Relaxed surfaces of YNiZn11 (C2/m)

Miller indices refer to the conventional cell with roughly a = 5.1 Å, b = 12.5 Å, c = 6.8 Å, beta = 112.1°. A slab's termination, or an adsorbate's site, needn't be the most stable one. Unless it was free, the lattice is the bulk crystal's, which may come from another functional.

A (110) slab (2 Ni, 2 Y and 22 Zn atoms), relaxed in RPBE with the first 11 atoms held:
26
Lattice="6.8263 0 0 0.9682 6.7865 0 0 0 23.068" pbc="T T F"
Zn 4.76 2.372 10.715
Y 0 0 10.828
Zn 3.413 0 10.828
Zn 0.484 3.393 10.828
Zn 3.035 4.414 10.941
Zn 5.525 4.852 12.127
Zn 2.067 1.708 12.478
Zn 4.557 0.596 13.081
Zn 6.342 2.55 13.066
Zn 1.301 4.504 13.052
Ni 3.413 5.943 13.066
Zn 7.747 6.715 7.865
Zn 4.013 3.254 8.214
Zn 3.512 5.93 8.381
Zn 6.443 2.412 8.483
Zn 1.578 4.21 8.487
Ni 4.573 0.755 8.783
Zn 2.144 1.656 8.949
Zn 5.885 5.033 8.856
Zn 3.786 3.366 13.631
Zn 0.347 0.256 14.171
Zn 2.846 0.742 15.176
Y 5.845 5.098 15.153
Zn 1.079 2.754 15.4
Zn 2.506 4.988 15.392
Zn 5.274 1.781 15.504

A (110) slab (2 Ni, 2 Y and 22 Zn atoms), relaxed in RPBE with the first 13 atoms held:
26
Lattice="6.8263 0 0 0.9682 6.7865 0 0 0 23.068" pbc="T T F"
Zn 7.747 6.715 6.615
Zn 4.013 3.254 6.964
Zn 3.512 5.93 7.131
Zn 6.443 2.412 7.233
Zn 1.578 4.21 7.237
Ni 4.573 0.755 7.533
Zn 5.885 5.033 7.606
Zn 2.144 1.656 7.699
Zn 4.76 2.372 9.465
Y 0 0 9.578
Zn 3.413 0 9.578
Zn 0.484 3.393 9.578
Zn 3.035 4.414 9.691
Zn 5.498 4.802 10.786
Zn 2.069 1.723 11.219
Zn 4.597 0.615 11.833
Zn 6.331 2.545 11.834
Zn 1.312 4.537 11.813
Ni 3.457 5.956 11.797
Zn 3.785 3.371 12.375
Zn 0.375 0.264 12.92
Zn 2.865 0.757 13.907
Y 5.85 5.108 13.864
Zn 1.099 2.769 14.119
Zn 2.539 5 14.139
Zn 5.29 1.793 14.271

A (110) slab (2 Ni, 2 Y and 22 Zn atoms), relaxed in RPBE with the first 13 atoms held:
26
Lattice="6.8263 0 0 0.9682 6.7865 0 0 0 23.068" pbc="T T F"
Zn 5.274 1.781 6.314
Zn 1.079 2.754 6.418
Zn 2.506 4.988 6.426
Zn 2.846 0.742 6.642
Y 5.845 5.098 6.665
Zn 0.347 0.256 7.647
Zn 3.786 3.366 8.187
Zn 4.557 0.596 8.737
Zn 6.342 2.55 8.752
Zn 1.301 4.504 8.766
Ni 3.413 5.943 8.752
Zn 2.067 1.708 9.34
Zn 5.525 4.852 9.691
Zn 3.027 4.353 10.81
Y 6.815 0.004 10.881
Zn 4.717 2.339 10.962
Zn 4.243 6.777 11.022
Zn 0.579 3.325 11.061
Zn 5.873 5.018 12.826
Zn 2.101 1.615 12.913
Ni 4.545 0.745 12.978
Zn 6.401 2.387 13.307
Zn 1.562 4.189 13.386
Zn 3.997 3.235 13.499
Zn 3.515 5.895 13.481
Zn 7.723 6.687 13.875

A (110) slab with N added as an adsorbate (1 N, 2 Ni, 2 Y and 22 Zn atoms), relaxed in RPBE with the first 13 atoms held:
27
Lattice="6.8263 0 0 0.9682 6.7865 0 0 0 23.068" pbc="T T F"
Zn 7.747 6.715 6.615
Zn 4.013 3.254 6.964
Zn 3.512 5.93 7.131
Zn 6.443 2.412 7.233
Zn 1.578 4.21 7.237
Ni 4.573 0.755 7.533
Zn 5.885 5.033 7.606
Zn 2.144 1.656 7.699
Zn 4.76 2.372 9.465
Y 0 0 9.578
Zn 3.413 0 9.578
Zn 0.484 3.393 9.578
Zn 3.035 4.414 9.691
Zn 5.592 4.908 10.809
Zn 2.086 1.733 11.13
Ni 3.374 5.97 11.7
Zn 6.259 2.507 11.758
Zn 4.486 0.668 12.038
Zn 3.82 3.449 12.026
Zn 1.312 4.527 11.985
Zn 0.321 0.298 12.693
Y 5.786 5.051 13.935
Zn 2.625 0.431 13.96
Zn 1.021 2.4 14.13
N 0.928 4.341 14.214
Zn 2.831 4.802 14.387
Zn 4.08 2.412 14.5

A (110) slab with N added as an adsorbate (1 N, 2 Ni, 2 Y and 22 Zn atoms), relaxed in RPBE with the first 13 atoms held:
27
Lattice="6.8263 0 0 0.9682 6.7865 0 0 0 23.068" pbc="T T F"
Zn 7.747 6.715 6.615
Zn 4.013 3.254 6.964
Zn 3.512 5.93 7.131
Zn 6.443 2.412 7.233
Zn 1.578 4.21 7.237
Ni 4.573 0.755 7.533
Zn 5.885 5.033 7.606
Zn 2.144 1.656 7.699
Zn 4.76 2.372 9.465
Y 0 0 9.578
Zn 3.413 0 9.578
Zn 0.484 3.393 9.578
Zn 3.035 4.414 9.691
Zn 5.567 4.852 10.823
Zn 2.067 1.74 11.08
Zn 1.358 4.562 11.816
Ni 3.481 6.003 11.793
Zn 4.616 0.633 11.927
Zn 6.306 2.532 11.888
Zn 3.808 3.385 12.088
Zn 0.376 0.257 12.802
Zn 2.791 0.734 13.793
Zn 1.225 2.775 13.832
Y 5.761 5.076 14.021
Zn 2.609 5.116 14.204
Zn 3.605 2.617 15.086
N 4.194 4.406 15.195

A (110) slab (2 Ni, 2 Y and 22 Zn atoms), relaxed in RPBE with the first 13 atoms held:
26
Lattice="6.8263 0 0 0.9682 6.7865 0 0 0 23.068" pbc="T T F"
Zn 7.747 6.715 6.615
Zn 4.013 3.254 6.964
Zn 3.512 5.93 7.131
Zn 6.443 2.412 7.233
Zn 1.578 4.21 7.237
Ni 4.573 0.755 7.533
Zn 5.885 5.033 7.606
Zn 2.144 1.656 7.699
Zn 4.76 2.372 9.465
Y 0 0 9.578
Zn 3.413 0 9.578
Zn 0.484 3.393 9.578
Zn 3.035 4.414 9.691
Zn 5.56 4.849 10.74
Zn 2.068 1.697 11.197
Ni 3.458 5.968 11.749
Zn 1.325 4.525 11.82
Zn 6.326 2.527 11.914
Zn 4.553 0.671 11.994
Zn 3.832 3.426 12.052
Zn 0.325 0.228 12.844
Y 5.823 5.049 13.821
Zn 1.265 2.675 13.948
Zn 2.73 0.51 14
Zn 2.614 4.944 14.153
Zn 3.97 2.647 14.61

A (110) slab (3 Ni, 3 Y and 33 Zn atoms), relaxed in r2SCAN with the first 15 atoms held:
39
Lattice="6.6619 0 0 0.9371 6.6069 0 0 0 27.9894" pbc="T T F"
Zn 7.256 6.348 11.645
Zn 3.896 3.313 11.997
Ni 4.268 0.816 12.569
Zn 6.319 2.233 12.58
Zn 1.406 4.119 12.569
Zn 3.154 6.005 12.559
Zn 5.577 4.926 13.142
Zn 2.217 1.89 13.494
Zn 4.64 2.319 14.643
Y 0 0 14.743
Zn 3.331 0 14.743
Zn 0.469 3.303 14.743
Zn 2.959 4.288 14.843
Zn 5.382 4.717 15.992
Zn 2.022 1.681 16.344
Zn 5.806 4.938 7.975
Zn 4.369 0.891 8.136
Zn 0.129 0.132 8.185
Zn 1.482 3.998 8.167
Zn 3.42 5.869 8.208
Ni 6.26 2.517 8.499
Zn 3.957 3.388 8.786
Y 1.849 1.631 10.242
Zn 5.13 1.65 10.415
Zn 2.409 4.902 10.373
Zn 6.484 3.955 10.483
Zn 4.823 5.882 10.61
Zn 6.173 2.463 16.94
Zn 1.261 4.398 16.935
Ni 3.334 5.812 16.916
Zn 4.483 0.586 16.951
Zn 3.719 3.307 17.277
Zn 0.311 0.206 17.933
Zn 2.783 0.705 18.911
Y 5.648 4.909 19.047
Zn 1.086 2.657 19.068
Zn 2.465 4.981 19.165
Zn 5.36 1.581 19.309
Zn 3.445 2.906 19.956

A (110) slab (3 Ni, 3 Y and 33 Zn atoms), relaxed in r2SCAN with the first 13 atoms held:
39
Lattice="6.6619 0 0 0.9371 6.6069 0 0 0 27.1916" pbc="T T F"
Zn 5.382 4.717 11.997
Zn 2.022 1.681 12.349
Zn 4.445 0.601 12.932
Zn 6.193 2.488 12.921
Zn 1.28 4.374 12.91
Ni 3.331 5.791 12.921
Zn 3.703 3.294 13.494
Zn 0.343 0.259 13.846
Zn 2.766 0.688 14.995
Zn 5.256 1.672 15.095
Zn 2.394 4.975 15.095
Y 5.725 4.975 15.095
Zn 1.085 2.656 15.194
Zn 7.506 6.563 7.901
Zn 3.875 3.207 8.378
Zn 3.378 5.796 8.411
Zn 6.229 2.375 8.514
Zn 1.507 4.138 8.513
Ni 4.42 0.771 8.794
Zn 5.704 4.92 8.894
Zn 2.04 1.64 8.983
Zn 3.248 0.003 10.737
Zn 0.542 3.258 10.708
Zn 4.603 2.286 10.814
Y 7.588 6.603 10.763
Zn 2.949 4.244 10.944
Zn 3.481 3.05 16.296
Zn 0.135 0.043 16.723
Zn 6.045 2.788 17.245
Zn 4.268 0.852 17.266
Ni 1.481 4.131 17.265
Zn 3.557 5.542 17.259
Zn 1.815 1.633 17.891
Zn 6.088 5.248 18.32
Zn 1.873 5.719 19.219
Zn 5.879 1.067 19.379
Y 3.836 3.346 19.364
Zn 0.56 3.261 19.472
Zn 3.311 0.054 19.555

A (010) slab (4 Ni, 4 Y and 44 Zn atoms), relaxed in r2SCAN:
52
Lattice="5.0072 0 0 0.0199 12.3552 0 0 0 27.6711" pbc="T T F"
Zn 3.787 0.06 7.683
Zn 1.24 12.295 7.683
Zn 0.036 2.206 8.674
Zn 4.991 10.149 8.674
Zn 2.54 3.933 8.771
Zn 2.487 8.423 8.771
Zn 0.022 4.89 9.298
Zn 5.006 7.465 9.298
Zn 2.468 1.354 9.398
Zn 2.559 11.001 9.398
Ni 1.257 3.088 10.723
Y 2.514 6.178 10.715
Ni 3.77 9.268 10.723
Y 0 0 10.815
Zn 3.795 3.062 10.813
Zn 1.232 9.293 10.813
Zn 0.052 4.825 12.026
Zn 4.975 7.531 12.026
Zn 2.468 1.361 12.075
Zn 2.559 10.994 12.075
Zn 0.113 2.214 12.906
Zn 2.408 3.967 12.874
Zn 2.619 8.388 12.874
Zn 4.914 10.142 12.906
Zn 1.262 6.184 13.803
Zn 3.765 6.171 13.803
Zn 1.252 0.006 13.868
Zn 3.775 12.349 13.868
Zn 2.609 2.211 14.797
Zn 4.904 3.964 14.765
Zn 0.123 8.391 14.765
Zn 2.418 10.144 14.797
Zn 4.965 1.353 15.645
Zn 2.549 4.816 15.596
Zn 2.478 7.539 15.596
Zn 0.062 11.002 15.645
Zn 1.222 3.115 16.858
Ni 3.76 3.09 16.948
Y 0.01 6.178 16.856
Zn 3.805 9.24 16.858
Ni 1.267 9.265 16.948
Y 2.504 0 16.956
Zn 2.549 4.824 18.273
Zn 2.478 7.531 18.273
Zn 4.996 1.287 18.373
Zn 0.031 11.068 18.373
Zn 2.477 2.245 18.9
Zn 2.55 10.11 18.9
Zn 4.981 3.971 18.997
Zn 0.046 8.384 18.997
Zn 1.23 6.118 19.988
Zn 3.797 6.237 19.988

A (11-1) slab (3 Ni, 3 Y and 33 Zn atoms), relaxed in r2SCAN with the first 15 atoms held:
39
Lattice="6.673 0 0 0.943 6.6024 0 0 0 28.0686" pbc="T T F"
Zn 5.453 4.687 11.733
Zn 2.012 1.818 11.993
Zn 4.49 0.63 12.746
Zn 6.205 2.482 12.707
Zn 1.247 4.335 12.667
Zn 3.34 5.783 12.707
Zn 3.725 3.147 13.42
Zn 0.284 0.277 13.68
Zn 2.846 0.745 14.836
Ni 5.266 1.663 14.878
Zn 1.013 2.581 14.92
Zn 2.401 4.964 14.878
Y 5.737 4.964 14.878
Zn 3.575 3.049 16.076
Zn 0.134 0.18 16.336
Zn 3.817 3.289 8.073
Zn 4.405 0.744 8.326
Zn 3.237 5.842 8.354
Zn 6.235 2.351 8.477
Zn 1.406 4.237 8.488
Zn 5.615 4.831 9.006
Zn 2.04 1.791 9.108
Zn 3.336 0.036 10.531
Ni 7.135 3.288 10.538
Y 0.952 6.598 10.492
Zn 4.662 2.328 10.654
Zn 2.881 4.132 10.693
Zn 4.367 0.795 16.994
Zn 6.013 2.727 17.055
Zn 1.399 4.165 17.083
Zn 3.569 5.536 17.077
Zn 1.885 1.597 17.477
Zn 5.961 5.223 18.254
Ni 3.292 0.148 19.067
Zn 1.857 5.721 19.106
Y 3.737 3.279 19.208
Zn 5.698 0.959 19.299
Zn 7.098 3.349 19.423
Zn 1.518 1.303 20.113

A (021) slab (3 Ni, 3 Y and 33 Zn atoms), relaxed in r2SCAN with the first 13 atoms held:
39
Lattice="5.0072 0 0 0.0099 8.7421 0 0 0 27.1766" pbc="T T F"
Zn 2.428 4.312 12.021
Zn 2.477 0.026 12.636
Ni 1.257 2.183 12.912
Zn 3.76 2.183 12.912
Zn 1.262 6.554 12.912
Zn 3.765 6.554 12.912
Zn 0.037 4.339 13.189
Zn 0.085 0.054 13.804
Zn 2.428 1.288 15.04
Zn 0.037 2.456 15.069
Y 2.514 4.365 15.098
Zn 4.99 6.275 15.127
Zn 2.599 7.442 15.156
Zn 4.979 8.662 7.856
Zn 2.567 4.444 8.266
Zn 0.022 4.424 8.384
Zn 1.287 6.572 8.425
Zn 1.264 2.172 8.456
Zn 3.798 2.193 8.532
Ni 3.832 6.592 8.689
Zn 2.554 8.71 8.675
Zn 2.479 1.869 10.741
Zn 4.956 5.645 10.714
Zn 2.517 6.836 10.687
Y 5.009 8.728 10.748
Zn 0.098 3.043 10.799
Zn 4.932 8.66 16.415
Zn 4.979 4.378 16.975
Zn 3.729 2.158 17.228
Zn 1.248 2.169 17.341
Zn 1.288 6.521 17.273
Ni 3.763 6.54 17.269
Zn 2.54 8.697 17.591
Zn 2.643 4.404 18.31
Zn 4.966 5.683 19.383
Zn 4.948 3.037 19.512
Zn 2.517 6.825 19.52
Y 0.021 8.733 19.455
Zn 2.513 1.907 19.64

A (111) slab (4 Ni, 4 Y and 44 Zn atoms), relaxed in r2SCAN with the first 20 atoms held:
52
Lattice="6.673 0 0 -2.8142 9.3008 0 0 0 27.9966" pbc="T T F"
Zn 1.013 5.018 11.798
Zn 3.575 6.265 11.774
Zn -0.631 7.011 12.437
Y 0 0 12.64
Zn 3.337 0 12.64
Ni -1.407 4.65 12.64
Zn 4.49 2.29 12.842
Zn 0.284 3.036 13.505
Zn 2.846 4.283 13.482
Zn 1.846 7.29 13.816
Zn 2.397 1.735 14.181
Zn 4.327 6.385 14.181
Zn 0.134 5.481 14.546
Zn 4.51 0.433 14.857
Zn -0.866 8.488 14.88
Zn 0.304 1.18 15.52
Zn 1.458 3.47 15.722
Y 4.794 3.47 15.722
Ni 3.387 8.12 15.722
Zn 2.612 5.76 15.925
Zn 5.508 0.45 8.009
Zn -1.333 8.838 8.073
Zn 1.006 7.975 8.478
Zn 5.278 2.825 8.799
Zn 2.91 1.635 8.905
Zn 1.223 3.573 9.253
Zn 2.298 5.792 9.35
Ni 0.521 1.232 9.586
Y -0.902 5.845 9.564
Zn 3.559 8.012 9.703
Zn 4.742 0.786 10.54
Zn -0.7 8.831 10.511
Zn 3.679 3.888 10.623
Zn -0.459 2.944 11.115
Zn 1.466 7.525 11.101
Zn 2.016 2.066 11.504
Zn -1.535 6.465 16.563
Zn 0.961 7.743 16.582
Zn 2.814 1.418 16.805
Zn 5.3 0.501 17.265
Zn 0.573 5.241 17.394
Zn -1.613 8.86 17.418
Zn 0.1 2.785 18.023
Zn 2.634 3.946 18.068
Ni 4.373 2.319 18.542
Zn 5.025 4.687 18.612
Y 2.976 7.008 18.765
Zn -0.362 6.955 18.953
Zn 0.876 9.225 19.189
Zn 2.047 1.817 19.352
Zn 6.1 0.923 19.663
Zn -1.475 8.799 20.106

A (041) slab (4 Ni, 4 Y and 44 Zn atoms), relaxed in r2SCAN with the first 21 atoms held:
52
Lattice="5.0072 0 0 -2.4837 13.8171 0 0 0 26.3183" pbc="T T F"
Zn -0.027 3.398 11.256
Zn 0.095 11.23 11.3
Zn 2.487 10.113 11.642
Zn 2.438 12.793 12.082
Zn 1.252 1.385 12.218
Zn 3.755 1.385 12.218
Y 0.01 8.293 12.218
Zn 2.589 3.793 12.355
Zn 2.54 6.473 12.795
Zn -0.075 5.356 13.137
Zn 0.047 13.188 13.181
Zn -1.237 11.055 13.601
Ni 1.267 11.055 13.601
Zn 2.487 8.922 14.021
Zn 0.085 2.937 14.065
Zn 2.477 1.82 14.407
Zn 2.428 4.5 14.848
Y 0 0 14.984
Zn -1.242 6.909 14.984
Zn 1.262 6.909 14.984
Zn 0.095 9.317 15.12
Zn 0.099 2.177 7.782
Zn 3.675 0.075 8.002
Ni 1.241 0.08 8.268
Zn 2.512 11.734 8.478
Zn -0.014 11.735 8.561
Zn 2.556 5.576 8.687
Zn 0.009 4.537 8.756
Zn 1.237 9.605 9.348
Y 2.512 2.714 9.427
Zn -0.04 7.228 9.378
Zn -1.226 9.655 9.406
Zn -0.022 0.855 10.101
Zn 2.536 7.688 10.375
Zn -0.064 13.63 10.435
Ni 3.774 5.547 10.849
Zn 1.239 5.513 10.869
Zn 0.04 12.054 15.521
Zn 2.406 10.87 15.931
Zn 0.05 4.941 16.015
Zn 3.779 2.77 16.297
Ni 1.242 2.743 16.361
Zn 2.442 0.621 16.86
Zn 2.555 8.462 16.938
Zn 0.065 7.516 17.324
Zn -0.373 10.117 17.531
Y 2.537 5.56 17.715
Zn -1.353 12.414 17.75
Zn -0.015 0.994 17.813
Zn 1.18 12.374 17.812
Zn 0.028 3.725 18.391
Zn 2.518 2.768 18.522
